Relaxed point defects in La4Si4O13 (P21)

Each is one defect in a periodic cell, named by the atoms that it adds and removes. Nearby atoms may have rearranged, and its site needn't be the most stable one. Unless it was free, the lattice is the bulk crystal's, which may come from another functional.

One Si vacancy (La16O52Si15), relaxed in r2SCAN:
83
Lattice="5.4442 -8.6802 -0.0098 0 17.3604 0 -0.1797 0 12.9905" pbc="T T T"
O 4.169 7.92 0.048
La 2.731 9.975 0.02
La 2.828 -2.923 0.128
O 4.163 3.703 0.124
La 2.809 5.882 0.219
O 3.857 -5.114 0.296
O 1.318 -0.495 0.333
O 1.362 7.889 0.262
Si 5.391 -0.457 1.019
O 5.138 1.139 1.132
Si 5.359 8.282 1.169
O 4.936 -7.59 1.617
O 2.492 2.411 2.044
O 1.204 14.101 2.029
La 0.046 3.318 2.092
O 2.153 10.902 2.101
O 1.259 5.566 2.154
O 4.102 -2.979 2.317
La 5.308 3.213 2.259
O 4.083 5.604 2.434
Si 0.034 15.138 2.626
Si 0.025 6.559 2.684
Si 2.62 2.263 3.644
Si 2.569 10.982 3.667
O 3.894 -5.473 3.953
O 2.71 0.705 4.069
O 1.331 3.074 4.233
O 3.934 3.059 4.17
O 0.403 15.329 4.194
La 2.643 -3.225 4.275
O 0.24 6.64 4.293
O 2.783 9.502 4.275
O 1.324 11.818 4.327
La 2.566 5.374 4.403
Si 2.767 0.223 5.634
O 2.885 -1.374 5.666
O 2.908 7.269 5.651
Si 2.746 8.869 5.788
La 5.337 -5.854 6.21
O 4.193 4.968 6.264
O 4.139 -3.583 6.404
O 1.4 0.693 6.365
O 4.065 0.761 6.446
O 1.355 9.273 6.494
La 0.135 11.441 6.528
O 1.447 13.737 6.496
La -0.028 15.79 6.541
O 4.069 9.291 6.633
La 5.341 -1.418 6.718
O 1.595 4.756 6.659
O 2.915 11.693 7.101
Si 2.819 -4.064 7.228
Si 3.044 4.614 7.38
O 3.42 3.122 7.845
O 0.131 2.206 8.418
O 3.307 5.661 8.605
O 1.151 -1.331 8.7
La 2.246 1.281 8.66
O 2.818 -3.533 8.761
O 1.165 7.254 8.763
O 3.774 -1.075 8.946
La 3.38 10.303 8.923
O 0.98 11.26 8.979
Si 2.497 -2.03 9.309
Si 2.551 6.805 9.473
O 3.623 8.024 9.608
Si 0.488 10.994 10.457
O 4.34 2.797 10.71
La 5.291 -1.43 10.836
O 1.777 0.814 10.835
O 2.268 -2.123 10.912
O 2.059 6.307 10.947
O 0.926 9.56 11.017
La 0.146 16.51 11.011
O 4.135 -6.471 11.2
O 4.656 -3.651 11.455
O 4.802 5.571 11.566
O 0.971 12.091 11.717
Si 4.842 4.005 11.782
Si 4.762 -5.175 12.003
O 0.779 3.241 12.707
La 2.61 1.471 12.813
O 4.023 -0.948 12.963
